Relaxed structures: Cmcm NiB(010) on P63/mmc InSe(0001)

5 cells of NiB(010) on 3 of InSe(0001), with [10-1] along [11-20]; the film is strained by +1.0% and −3.1% in the plane and +1.0% along its normal. The learned potential PET-MAD placed the film on the substrate, for up to three pairs of terminations. DFT then relaxed up to 6 Å on each side of the interface, with the rest of the substrate held and the rest of the film rigid, and the same atoms of each slab alone.

The strained slab of Cmcm NiB(010) alone (30 B and 30 Ni atoms), relaxed in r2SCAN+rVV10:
60
Lattice="4.0256 0 0 -2.0128 10.4589 0 0 0 22.4" pbc="T T F"
Ni 3.06 1.704 6.557
Ni 1.047 3.796 6.557
Ni -0.966 5.888 6.557
Ni 1.047 7.979 6.557
Ni -0.966 10.071 6.557
B 1.047 1.704 6.955
B 3.06 3.796 6.955
B 1.047 5.888 6.955
B -0.966 7.98 6.955
B 1.047 10.071 6.955
B 2.053 0.658 8.008
B 0.041 2.75 8.008
B 2.053 4.842 8.008
B 0.04 6.934 8.008
B 2.053 9.025 8.008
Ni 0.041 0.658 8.629
Ni 2.053 2.75 8.629
Ni 0.041 4.842 8.629
Ni 2.053 6.934 8.629
Ni 0.041 9.025 8.629
Ni 2.054 0.658 10.117
Ni 0.041 2.75 10.117
Ni 2.054 4.842 10.117
Ni 0.041 6.934 10.117
Ni 2.054 9.026 10.117
B 0.04 0.658 10.693
B 2.053 2.75 10.693
B 0.041 4.842 10.693
B 2.053 6.933 10.693
B 0.041 9.025 10.693
B 3.06 1.704 11.707
B 1.047 3.796 11.707
B -0.966 5.888 11.707
B 1.047 7.98 11.707
B -0.966 10.071 11.707
Ni 1.047 1.703 12.271
Ni 3.06 3.795 12.271
Ni 1.047 5.886 12.271
Ni -0.966 7.978 12.271
Ni 1.047 10.07 12.271
Ni 3.06 1.704 13.769
Ni 1.047 3.795 13.769
Ni -0.966 5.887 13.769
Ni 1.047 7.979 13.769
Ni -0.966 10.071 13.769
B 1.048 1.706 14.379
B 3.061 3.798 14.379
B 1.048 5.89 14.379
B -0.965 7.982 14.379
B 1.048 10.073 14.379
B 2.055 0.66 15.424
B 0.042 2.752 15.424
B 2.055 4.844 15.424
B 0.042 6.935 15.424
B 2.055 9.027 15.424
Ni 0.042 0.663 15.841
Ni 2.055 2.755 15.841
Ni 0.042 4.846 15.841
Ni 2.055 6.938 15.841
Ni 0.042 9.03 15.841
